Relaxed surfaces of Pr2Co3Ge5 (Ibam)

Miller indices refer to the conventional cell with roughly a = 9.9 Å, b = 11.9 Å, c = 5.9 Å. A slab's termination, or an adsorbate's site, needn't be the most stable one. Unless it was free, the lattice is the bulk crystal's, which may come from another functional.

A (010) slab (12 Co, 20 Ge and 8 Pr atoms, net moment 0.4 μB), relaxed in RPBE:
40
Lattice="5.9882 0 0 0 9.9228 0 0 0 27.9156" pbc="T T F"
Ge 1.497 0 8.109
Ge 4.491 0 8.109
Co 0 1.379 9.319
Co 2.994 8.544 9.319
Pr 2.994 2.535 9.403
Pr 0 7.388 9.403
Ge 0 3.692 9.79
Ge 2.994 6.231 9.79
Ge 1.497 0 10.815
Ge 4.491 0 10.815
Co 1.497 4.961 11.144
Co 4.491 4.961 11.144
Ge 2.994 3.349 12.222
Ge 0 6.574 12.222
Co 2.994 0.991 12.509
Pr 0 2.326 12.521
Pr 2.994 7.596 12.521
Co 0 8.932 12.509
Ge 1.497 4.961 13.786
Ge 4.491 4.961 13.786
Ge 1.497 0 14.129
Ge 4.491 0 14.129
Pr 2.994 2.635 15.395
Co 0 3.971 15.406
Co 2.994 5.952 15.406
Pr 0 7.288 15.395
Ge 0 1.612 15.693
Ge 2.994 8.311 15.693
Co 1.497 0 16.771
Co 4.491 0 16.771
Ge 1.497 4.961 17.101
Ge 4.491 4.961 17.101
Ge 2.994 1.269 18.125
Ge 0 8.654 18.125
Pr 0 2.427 18.512
Pr 2.994 7.496 18.512
Co 2.994 3.583 18.597
Co 0 6.34 18.597
Ge 1.497 4.961 19.806
Ge 4.491 4.961 19.806

A (010) slab with H added as an adsorbate (12 Co, 20 Ge, 1 H and 8 Pr atoms, net moment 1.5 μB), relaxed in RPBE with the first 28 atoms held:
41
Lattice="5.9882 0 0 0 9.9228 0 0 0 27.9156" pbc="T T F"
Ge 1.497 0 6.859
Ge 4.491 0 6.859
Co 0 1.379 8.069
Co 2.994 8.544 8.069
Pr 2.994 2.535 8.153
Pr 0 7.388 8.153
Ge 0 3.692 8.54
Ge 2.994 6.231 8.54
Ge 1.497 0 9.565
Ge 4.491 0 9.565
Co 1.497 4.961 9.894
Co 4.491 4.961 9.894
Ge 2.994 3.349 10.972
Ge 0 6.574 10.972
Co 2.994 0.99 11.26
Pr 0 2.326 11.27
Pr 2.994 7.596 11.27
Co 0 8.933 11.26
Ge 1.497 4.961 12.536
Ge 4.491 4.961 12.536
Ge 1.497 0 12.88
Ge 4.491 0 12.88
Pr 2.994 2.635 14.145
Pr 0 7.288 14.145
Co 0 3.971 14.156
Co 2.994 5.951 14.156
Ge 0 1.613 14.443
Ge 2.994 8.31 14.443
Co 1.505 0.012 15.517
Co 4.468 0.021 15.52
Ge 4.512 4.976 15.847
Ge 1.481 4.955 15.899
Ge 5.973 8.679 16.849
Ge 2.973 1.31 16.885
Pr 2.992 7.422 17.249
Pr 5.954 2.357 17.268
Co 2.98 3.645 17.327
Co 0.061 6.377 17.358
Ge 4.576 4.915 18.531
H 1.093 6.571 18.564
Ge 1.394 4.691 18.777

A (010) slab with H added as an adsorbate (12 Co, 20 Ge, 1 H and 8 Pr atoms, net moment 0.8 μB), relaxed in RPBE with the first 28 atoms held:
41
Lattice="5.9882 0 0 0 9.9228 0 0 0 27.9156" pbc="T T F"
Ge 1.497 0 6.859
Ge 4.491 0 6.859
Co 0 1.379 8.069
Co 2.994 8.544 8.069
Pr 2.994 2.535 8.153
Pr 0 7.388 8.153
Ge 0 3.692 8.54
Ge 2.994 6.231 8.54
Ge 1.497 0 9.565
Ge 4.491 0 9.565
Co 1.497 4.961 9.894
Co 4.491 4.961 9.894
Ge 2.994 3.349 10.972
Ge 0 6.574 10.972
Co 2.994 0.99 11.26
Pr 0 2.326 11.27
Pr 2.994 7.596 11.27
Co 0 8.933 11.26
Ge 1.497 4.961 12.536
Ge 4.491 4.961 12.536
Ge 1.497 0 12.88
Ge 4.491 0 12.88
Pr 2.994 2.635 14.145
Pr 0 7.288 14.145
Co 0 3.971 14.156
Co 2.994 5.951 14.156
Ge 0 1.613 14.443
Ge 2.994 8.31 14.443
Co 1.497 0 15.516
Co 4.491 0 15.61
Ge 1.497 4.961 15.852
Ge 4.491 4.961 15.851
Ge 2.889 1.35 16.847
Ge 0.105 8.573 16.847
H 4.491 0 17.201
Pr 5.955 2.479 17.25
Pr 3.027 7.444 17.25
Co 2.996 3.61 17.357
Co 5.987 6.312 17.357
Ge 1.497 4.961 18.585
Ge 4.491 4.961 18.595

A (010) slab (12 Co, 20 Ge and 8 Pr atoms, net moment 0.6 μB), relaxed in RPBE with the first 28 atoms held:
40
Lattice="5.9882 0 0 0 9.9228 0 0 0 27.9156" pbc="T T F"
Ge 1.497 0 6.859
Ge 4.491 0 6.859
Co 0 1.379 8.069
Co 2.994 8.544 8.069
Pr 2.994 2.535 8.153
Pr 0 7.388 8.153
Ge 0 3.692 8.54
Ge 2.994 6.231 8.54
Ge 1.497 0 9.565
Ge 4.491 0 9.565
Co 1.497 4.961 9.894
Co 4.491 4.961 9.894
Ge 2.994 3.349 10.972
Ge 0 6.574 10.972
Co 2.994 0.99 11.26
Pr 0 2.326 11.27
Pr 2.994 7.596 11.27
Co 0 8.933 11.26
Ge 1.497 4.961 12.536
Ge 4.491 4.961 12.536
Ge 1.497 0 12.88
Ge 4.491 0 12.88
Pr 2.994 2.635 14.145
Pr 0 7.288 14.145
Co 0 3.971 14.156
Co 2.994 5.951 14.156
Ge 0 1.613 14.443
Ge 2.994 8.31 14.443
Co 1.519 0.021 15.522
Co 4.47 0.02 15.522
Ge 1.495 4.962 15.853
Ge 4.494 4.963 15.853
Ge 2.995 1.31 16.89
Ge 0 8.685 16.859
Pr 0.002 2.387 17.267
Co 0.002 6.379 17.296
Pr 2.995 7.457 17.27
Co 2.995 3.632 17.379
Ge 1.399 4.933 18.558
Ge 4.592 4.934 18.558

A (010) slab with S added as an adsorbate (12 Co, 20 Ge, 8 Pr and 1 S atoms, net moment 1.3 μB), relaxed in RPBE with the first 28 atoms held:
41
Lattice="5.9882 0 0 0 9.9228 0 0 0 27.9156" pbc="T T F"
Ge 1.497 0 6.859
Ge 4.491 0 6.859
Co 0 1.379 8.069
Co 2.994 8.544 8.069
Pr 2.994 2.535 8.153
Pr 0 7.388 8.153
Ge 0 3.692 8.54
Ge 2.994 6.231 8.54
Ge 1.497 0 9.565
Ge 4.491 0 9.565
Co 1.497 4.961 9.894
Co 4.491 4.961 9.894
Ge 2.994 3.349 10.972
Ge 0 6.574 10.972
Co 2.994 0.99 11.26
Pr 0 2.326 11.27
Pr 2.994 7.596 11.27
Co 0 8.933 11.26
Ge 1.497 4.961 12.536
Ge 4.491 4.961 12.536
Ge 1.497 0 12.88
Ge 4.491 0 12.88
Pr 2.994 2.635 14.145
Pr 0 7.288 14.145
Co 0 3.971 14.156
Co 2.994 5.951 14.156
Ge 0 1.613 14.443
Ge 2.994 8.31 14.443
Co 4.488 0.002 15.514
Co 1.462 9.894 15.488
Ge 1.534 4.944 15.846
Ge 4.452 4.935 15.926
Ge 2.936 1.238 16.818
Ge 5.965 8.612 16.863
Pr 5.962 2.486 17.301
Co 5.943 6.282 17.325
Pr 2.964 7.632 17.289
Co 2.98 3.518 17.425
Ge 1.542 5.069 18.501
Ge 4.313 5.356 18.817
S 4.159 3.152 19.376

A (010) slab with S added as an adsorbate (12 Co, 20 Ge, 8 Pr and 1 S atoms, net moment 1.1 μB), relaxed in RPBE with the first 28 atoms held:
41
Lattice="5.9882 0 0 0 9.9228 0 0 0 27.9156" pbc="T T F"
Ge 1.497 0 6.859
Ge 4.491 0 6.859
Co 0 1.379 8.069
Co 2.994 8.544 8.069
Pr 2.994 2.535 8.153
Pr 0 7.388 8.153
Ge 0 3.692 8.54
Ge 2.994 6.231 8.54
Ge 1.497 0 9.565
Ge 4.491 0 9.565
Co 1.497 4.961 9.894
Co 4.491 4.961 9.894
Ge 2.994 3.349 10.972
Ge 0 6.574 10.972
Co 2.994 0.99 11.26
Pr 0 2.326 11.27
Pr 2.994 7.596 11.27
Co 0 8.933 11.26
Ge 1.497 4.961 12.536
Ge 4.491 4.961 12.536
Ge 1.497 0 12.88
Ge 4.491 0 12.88
Pr 2.994 2.635 14.145
Pr 0 7.288 14.145
Co 0 3.971 14.156
Co 2.994 5.951 14.156
Ge 0 1.613 14.443
Ge 2.994 8.31 14.443
Co 4.492 9.922 15.481
Co 1.496 0 15.556
Ge 1.497 4.961 15.848
Ge 4.491 4.962 15.848
Ge 3.133 1.346 16.848
Ge 5.85 8.574 16.849
Pr 0.085 2.438 17.301
Co 3.004 3.632 17.324
Co 5.979 6.288 17.328
Pr 2.91 7.489 17.301
S 1.496 0.001 18.141
Ge 1.502 4.963 18.585
Ge 4.487 4.963 18.573
